Relaxed structures: Fm-3m CoSi2(111) on Pmmn Cu3Ge(001)

7 cells of CoSi2(111) on 4 of Cu3Ge(001), with [1-21] along [110]; the film is strained by +3.1% and −1.4% in the plane and −0.3% along its normal. The learned potential PET-MAD placed the film on the substrate, for up to three pairs of terminations. DFT then relaxed up to 6 Å on each side of the interface, with the rest of the substrate held and the rest of the film rigid, and the same atoms of each slab alone.

The interface (28 Co, 72 Cu, 24 Ge and 56 Si atoms), relaxed in r2SCAN+rVV10:
180
Lattice="4.1576 5.2182 0 -8.3152 10.4363 0 0 0 38.4" pbc="T T F"
Cu -2.08 3.91 7.284
Cu 2.078 3.91 7.284
Cu -2.079 6.526 7.285
Cu 2.078 6.526 7.285
Cu -6.237 9.129 7.284
Cu -2.08 9.129 7.284
Cu -6.237 11.744 7.285
Cu -2.079 11.744 7.285
Ge -0.001 2.611 7.638
Ge -4.158 7.829 7.638
Ge -0.001 7.829 7.638
Ge -4.158 13.047 7.638
Cu 0.001 0.002 7.799
Cu -4.157 5.22 7.799
Cu 0.001 5.22 7.799
Cu -4.157 10.438 7.799
Cu 2.076 2.609 9.434
Ge -2.079 5.218 9.426
Ge 2.078 5.218 9.426
Cu -2.081 7.828 9.434
Cu 2.076 7.828 9.434
Ge -6.237 10.436 9.426
Ge -2.079 10.436 9.426
Cu -2.081 13.046 9.434
Cu -0.002 1.315 10.048
Cu -0.004 3.904 10.048
Cu -4.16 6.533 10.048
Cu -0.002 6.533 10.048
Cu -4.161 9.122 10.048
Cu -0.004 9.122 10.048
Cu -4.16 11.751 10.048
Cu -4.161 14.34 10.048
Cu -2.081 3.916 11.595
Cu 2.077 3.916 11.595
Cu -2.08 6.521 11.597
Cu 2.078 6.521 11.597
Cu -6.238 9.134 11.595
Cu -2.081 9.134 11.595
Cu -6.237 11.739 11.597
Cu -2.08 11.739 11.597
Cu 0 0 12.306
Ge 0 2.609 12.264
Cu -4.158 5.218 12.306
Cu 0 5.218 12.306
Ge -4.158 7.827 12.264
Ge 0 7.827 12.264
Cu -4.158 10.436 12.306
Ge -4.158 13.045 12.264
Cu -2.079 2.609 13.792
Cu 2.079 2.609 13.792
Ge -2.079 5.218 13.834
Ge 2.079 5.218 13.834
Cu -6.236 7.827 13.792
Cu -2.079 7.827 13.792
Ge -6.236 10.436 13.834
Ge -2.079 10.436 13.834
Cu -4.136 9.121 14.547
Cu -0.012 9.137 14.545
Cu -4.158 11.751 14.523
Cu -0.013 1.305 14.557
Cu -0.002 3.912 14.591
Cu -4.134 6.518 14.555
Cu 0.008 6.483 14.575
Cu -4.161 14.364 14.556
Cu -2.059 3.893 16.028
Cu 2.055 3.878 16.039
Cu -2.061 6.533 16.047
Cu 2.095 6.496 16.043
Cu -6.22 9.117 16.048
Cu -6.251 11.762 16.02
Cu -2.059 11.777 16.004
Cu -2.065 9.133 16.12
Ge 0.007 7.834 16.678
Cu -4.141 10.459 16.657
Ge -4.15 13.057 16.727
Ge 0.015 2.578 16.825
Cu -4.165 5.24 16.794
Ge -4.13 7.82 16.781
Cu -4.157 15.598 16.784
Cu 0.032 5.263 16.952
Ge -6.225 10.505 18.242
Ge -2.107 5.209 18.256
Cu 1.877 7.624 18.281
Ge -1.988 10.584 18.345
Ge 2.07 4.947 18.409
Cu -1.827 7.693 18.442
Cu -6.084 7.986 18.494
Cu -3.93 9.236 18.848
Cu -4.099 11.737 18.805
Cu -0.216 1.227 18.928
Cu -0.301 3.789 19.038
Cu 0.049 9.137 19.015
Cu -4.027 6.613 19.123
Cu -6.332 12.917 19.141
Cu -4.03 14.31 19.127
Cu 0.21 6.269 19.636
Si -2.336 2.934 20.618
Si -1.997 6.537 20.712
Si -4.881 8.613 20.831
Si -1.199 10.231 20.812
Si 1.163 4.173 20.863
Si -4.31 12.491 20.919
Si -7.75 10.978 20.956
Co 2.447 6.055 21.259
Co -0.406 8.166 21.295
Co -3.444 10.403 21.286
Co -0.996 4.575 21.402
Co -7.048 8.945 21.462
Co -4.057 6.686 21.593
Co -6.432 12.663 21.65
Si -0.329 2.511 22.223
Si -3.19 4.681 22.204
Si -2.627 8.435 22.177
Si -5.588 10.616 22.2
Si -2.102 12.129 22.196
Si -5.053 14.454 22.235
Si 0.339 6.216 22.256
Si -1.049 4.508 23.719
Si 2.5 6.006 23.685
Si -0.451 8.214 23.671
Si -3.429 10.434 23.673
Si -4.023 6.715 23.807
Si -6.996 8.953 23.753
Si -6.4 12.685 23.855
Co -0.295 2.479 24.483
Co -3.223 4.686 24.48
Co 0.341 6.211 24.486
Co -2.618 8.445 24.462
Co -5.592 10.655 24.48
Co -2.068 12.145 24.477
Co -5.028 14.438 24.488
Si 1.096 4.191 25.246
Si -1.845 6.419 25.233
Si -4.814 8.638 25.237
Si -1.249 10.139 25.23
Si -7.783 10.902 25.239
Si -4.232 12.389 25.235
Si 1.701 7.9 25.25
Si -0.268 2.433 26.779
Si -3.238 4.67 26.779
Si 0.326 6.161 26.779
Si -2.644 8.397 26.779
Si -5.614 10.633 26.779
Si -2.05 12.124 26.779
Si -5.02 14.361 26.779
Co 1.113 4.138 27.535
Co -1.857 6.374 27.535
Co 1.707 7.865 27.535
Co -4.826 8.611 27.535
Co -1.263 10.101 27.535
Co -7.796 10.847 27.535
Co -4.232 12.338 27.535
Si -1.065 4.362 28.297
Si 2.498 5.853 28.297
Si -4.035 6.598 28.297
Si -0.472 8.089 28.297
Si -7.005 8.834 28.297
Si -3.441 10.325 28.297
Si -6.411 12.562 28.297
Si 1.114 4.147 29.832
Si -1.856 6.384 29.832
Si 1.708 7.875 29.832
Si -4.825 8.62 29.832
Si -1.262 10.111 29.832
Si -7.795 10.856 29.832
Si -4.231 12.347 29.832
Co -1.065 4.372 30.59
Co 2.499 5.862 30.59
Co -4.035 6.608 30.59
Co -0.471 8.099 30.59
Co -7.005 8.844 30.59
Co -3.441 10.335 30.59
Co -6.41 12.571 30.59
Si -0.275 2.364 31.202
Si -3.245 4.6 31.202
Si 0.319 6.091 31.202
Si -2.651 8.327 31.202
Si -5.621 10.563 31.202
Si -2.057 12.054 31.202
Si -5.027 14.291 31.202

The strained slab of Fm-3m CoSi2(111) alone (28 Co and 56 Si atoms), relaxed in r2SCAN+rVV10:
84
Lattice="4.1576 5.2182 0 -8.3152 10.4363 0 0 0 24" pbc="T T F"
Si 1.141 4.266 6.814
Si -1.829 6.502 6.814
Si 1.735 7.993 6.814
Si -4.798 8.739 6.814
Si -1.235 10.23 6.814
Si -7.768 10.975 6.814
Si -4.204 12.466 6.814
Co -1.043 4.489 7.449
Co 2.521 5.98 7.449
Co -4.013 6.726 7.449
Co -0.449 8.216 7.449
Co -6.982 8.962 7.449
Co -3.419 10.453 7.449
Co -6.388 12.689 7.449
Si -0.253 2.477 8.183
Si -3.223 4.713 8.183
Si 0.341 6.204 8.183
Si -2.629 8.44 8.183
Si -5.599 10.677 8.183
Si -2.035 12.168 8.183
Si -5.005 14.404 8.183
Si -1.035 4.494 9.723
Si 2.528 5.985 9.723
Si -4.005 6.731 9.723
Si -0.441 8.222 9.723
Si -6.975 8.967 9.723
Si -3.411 10.458 9.723
Si -6.381 12.694 9.723
Co -0.246 2.482 10.484
Co -3.216 4.718 10.484
Co 0.348 6.209 10.484
Co -2.622 8.445 10.484
Co -5.591 10.682 10.484
Co -2.028 12.173 10.484
Co -4.997 14.409 10.484
Si 1.135 4.191 11.212
Si -1.834 6.428 11.212
Si 1.729 7.919 11.212
Si -4.804 8.664 11.212
Si -1.24 10.155 11.212
Si -7.774 10.9 11.212
Si -4.21 12.391 11.212
Si -0.244 2.446 12.769
Si -3.213 4.682 12.769
Si 0.35 6.173 12.769
Si -2.619 8.409 12.769
Si -5.589 10.645 12.769
Si -2.025 12.136 12.769
Si -4.995 14.373 12.769
Co 1.138 4.15 13.525
Co -1.832 6.386 13.525
Co 1.732 7.877 13.525
Co -4.802 8.623 13.525
Co -1.238 10.114 13.525
Co -7.771 10.859 13.525
Co -4.208 12.35 13.525
Si -1.041 4.374 14.287
Si 2.523 5.864 14.287
Si -4.011 6.61 14.287
Si -0.447 8.101 14.287
Si -6.98 8.846 14.287
Si -3.417 10.337 14.287
Si -6.386 12.574 14.287
Si 1.139 4.159 15.822
Si -1.831 6.396 15.822
Si 1.733 7.887 15.822
Si -4.801 8.632 15.822
Si -1.237 10.123 15.822
Si -7.77 10.868 15.822
Si -4.207 12.359 15.822
Co -1.04 4.383 16.58
Co 2.523 5.874 16.58
Co -4.01 6.62 16.58
Co -0.446 8.111 16.58
Co -6.98 8.856 16.58
Co -3.416 10.347 16.58
Co -6.386 12.583 16.58
Si -0.251 2.375 17.192
Si -3.22 4.612 17.192
Si 0.343 6.103 17.192
Si -2.627 8.339 17.192
Si -5.596 10.575 17.192
Si -2.033 12.066 17.192
Si -5.002 14.303 17.192

The interface (28 Co, 72 Cu, 24 Ge and 56 Si atoms), relaxed in r2SCAN+rVV10:
180
Lattice="4.1576 5.2182 0 -8.3152 10.4363 0 0 0 38.4" pbc="T T F"
Ge -2.079 5.219 7.255
Ge 2.078 5.219 7.255
Ge -6.237 10.437 7.255
Ge -2.079 10.437 7.255
Cu -2.079 2.61 7.351
Cu 2.078 2.61 7.351
Cu -6.237 7.828 7.351
Cu -2.079 7.828 7.351
Cu 0 1.285 7.935
Cu 0 3.938 7.938
Cu -4.157 6.503 7.935
Cu 0 6.503 7.935
Cu -4.158 9.156 7.938
Cu 0 9.156 7.938
Cu -4.157 11.721 7.935
Cu -4.158 14.374 7.938
Cu -2.079 3.937 9.486
Cu 2.078 3.937 9.486
Cu -2.079 6.503 9.486
Cu 2.078 6.503 9.486
Cu -6.237 9.155 9.486
Cu -2.079 9.155 9.486
Cu -6.237 11.721 9.486
Cu -2.079 11.721 9.486
Ge 0.001 2.612 10.146
Ge -4.156 7.83 10.146
Ge 0.001 7.83 10.146
Ge -4.156 13.048 10.146
Cu -0.002 0.004 10.189
Cu -4.159 5.222 10.189
Cu -0.002 5.222 10.189
Cu -4.159 10.44 10.189
Cu -2.078 2.609 11.665
Cu 2.079 2.609 11.665
Ge -2.078 5.217 11.744
Ge 2.08 5.217 11.744
Cu -6.236 7.827 11.665
Cu -2.078 7.827 11.665
Ge -6.236 10.435 11.744
Ge -2.078 10.435 11.744
Cu 0 1.298 12.419
Cu 0 3.92 12.419
Cu -4.158 6.516 12.419
Cu 0 6.516 12.419
Cu -4.158 9.138 12.419
Cu 0 9.138 12.419
Cu -4.158 11.734 12.419
Cu -4.158 14.356 12.419
Cu -2.079 3.907 13.897
Cu 2.079 3.907 13.897
Cu -2.079 6.529 13.897
Cu 2.079 6.529 13.897
Cu -6.236 9.125 13.897
Cu -2.079 9.125 13.897
Cu -6.236 11.747 13.897
Cu -2.079 11.747 13.897
Cu 0.003 0.026 14.623
Ge -0.012 2.615 14.635
Cu -0.01 5.217 14.625
Ge -4.149 7.835 14.636
Ge -0.004 7.821 14.642
Cu -4.148 10.427 14.628
Ge -4.145 13.037 14.621
Cu 0.004 10.412 14.669
Cu 2.076 2.613 16.128
Ge -2.094 5.168 16.21
Ge 2.082 5.29 16.177
Cu -6.203 7.845 16.176
Cu -2.055 7.84 16.198
Cu 2.033 7.836 16.227
Ge -2.066 10.415 16.182
Ge -6.211 10.461 16.186
Cu -4.148 14.379 16.773
Cu -0.01 1.334 16.919
Cu -0.037 3.89 16.864
Cu -4.168 6.518 16.867
Cu 0.003 6.492 16.867
Cu -4.13 11.712 16.881
Cu -4.095 9.161 16.955
Cu -0.003 9.217 17.057
Cu 2.076 4.009 18.275
Cu -2.185 6.379 18.404
Cu -6.145 9.255 18.415
Cu -2.046 11.645 18.409
Cu -6.145 11.886 18.429
Cu -2.138 9.078 18.619
Cu -2.092 3.776 18.672
Cu -8.252 10.386 18.936
Ge -3.987 13.179 18.893
Cu -0.093 5.196 18.969
Ge -4.241 7.734 19.011
Ge -0.171 7.732 18.955
Ge 0.138 2.607 19.117
Cu 2.075 6.469 19.103
Cu -4.147 10.539 19.199
Cu 0.01 10.342 19.505
Si -2.157 10.505 20.68
Si -2.508 6.809 20.77
Si -5.504 9.09 20.798
Si 1.169 8.21 20.894
Si -5.022 12.558 20.941
Si -0.273 0.762 21.008
Si 0.488 4.534 21.028
Co -4.727 6.982 21.313
Co -1.088 8.522 21.26
Co -3.569 14.358 21.3
Co -1.742 4.809 21.358
Co 1.139 2.466 21.472
Co 1.798 6.222 21.671
Co -4.176 10.668 21.671
Si -3.932 5.001 22.2
Si -3.297 8.673 22.222
Si -2.732 12.403 22.221
Si -0.973 2.776 22.312
Si 2.601 4.145 22.255
Si -0.4 6.519 22.253
Si -6.388 10.876 22.272
Si -1.762 4.778 23.726
Si -4.727 6.982 23.692
Si -1.15 8.502 23.682
Si -3.541 14.403 23.723
Si 1.204 2.495 23.802
Si 1.802 6.241 23.884
Si -4.129 10.696 23.871
Co -0.978 2.767 24.539
Co 2.609 4.203 24.513
Co -3.942 4.972 24.47
Co -0.406 6.488 24.509
Co -3.312 8.659 24.491
Co -6.34 10.905 24.525
Co -2.726 12.425 24.507
Si -0.189 0.712 25.274
Si 0.418 4.464 25.27
Si -2.576 6.654 25.279
Si 0.987 8.19 25.273
Si -5.5 8.898 25.265
Si -1.948 10.395 25.265
Si -4.925 12.624 25.277
Si -0.968 2.693 26.812
Si 2.596 4.184 26.812
Si -0.374 6.42 26.812
Si -3.344 8.656 26.812
Si 0.22 10.147 26.812
Si -6.314 10.893 26.812
Si -2.75 12.384 26.812
Co -0.181 0.67 27.567
Co 0.413 4.397 27.567
Co -2.556 6.634 27.567
Co 1.007 8.124 27.567
Co -5.526 8.87 27.567
Co -1.962 10.361 27.567
Co -4.932 12.597 27.567
Si 1.204 2.385 28.329
Si -1.765 4.621 28.329
Si 1.798 6.112 28.329
Si -4.735 6.857 28.329
Si -1.171 8.348 28.329
Si -4.141 10.585 28.329
Si -3.547 14.312 28.329
Si -0.18 0.679 29.865
Si 0.414 4.407 29.865
Si -2.555 6.643 29.865
Si 1.008 8.134 29.865
Si -5.525 8.88 29.865
Si -1.961 10.37 29.865
Si -4.931 12.607 29.865
Co 1.205 2.394 30.622
Co -1.765 4.631 30.622
Co 1.799 6.122 30.622
Co -4.735 6.867 30.622
Co -1.171 8.358 30.622
Co -4.141 10.594 30.622
Co -3.547 14.322 30.622
Si -0.975 2.623 31.235
Si 2.588 4.114 31.235
Si -0.381 6.35 31.235
Si -3.351 8.586 31.235
Si 0.213 10.077 31.235
Si -6.321 10.823 31.235
Si -2.757 12.314 31.235
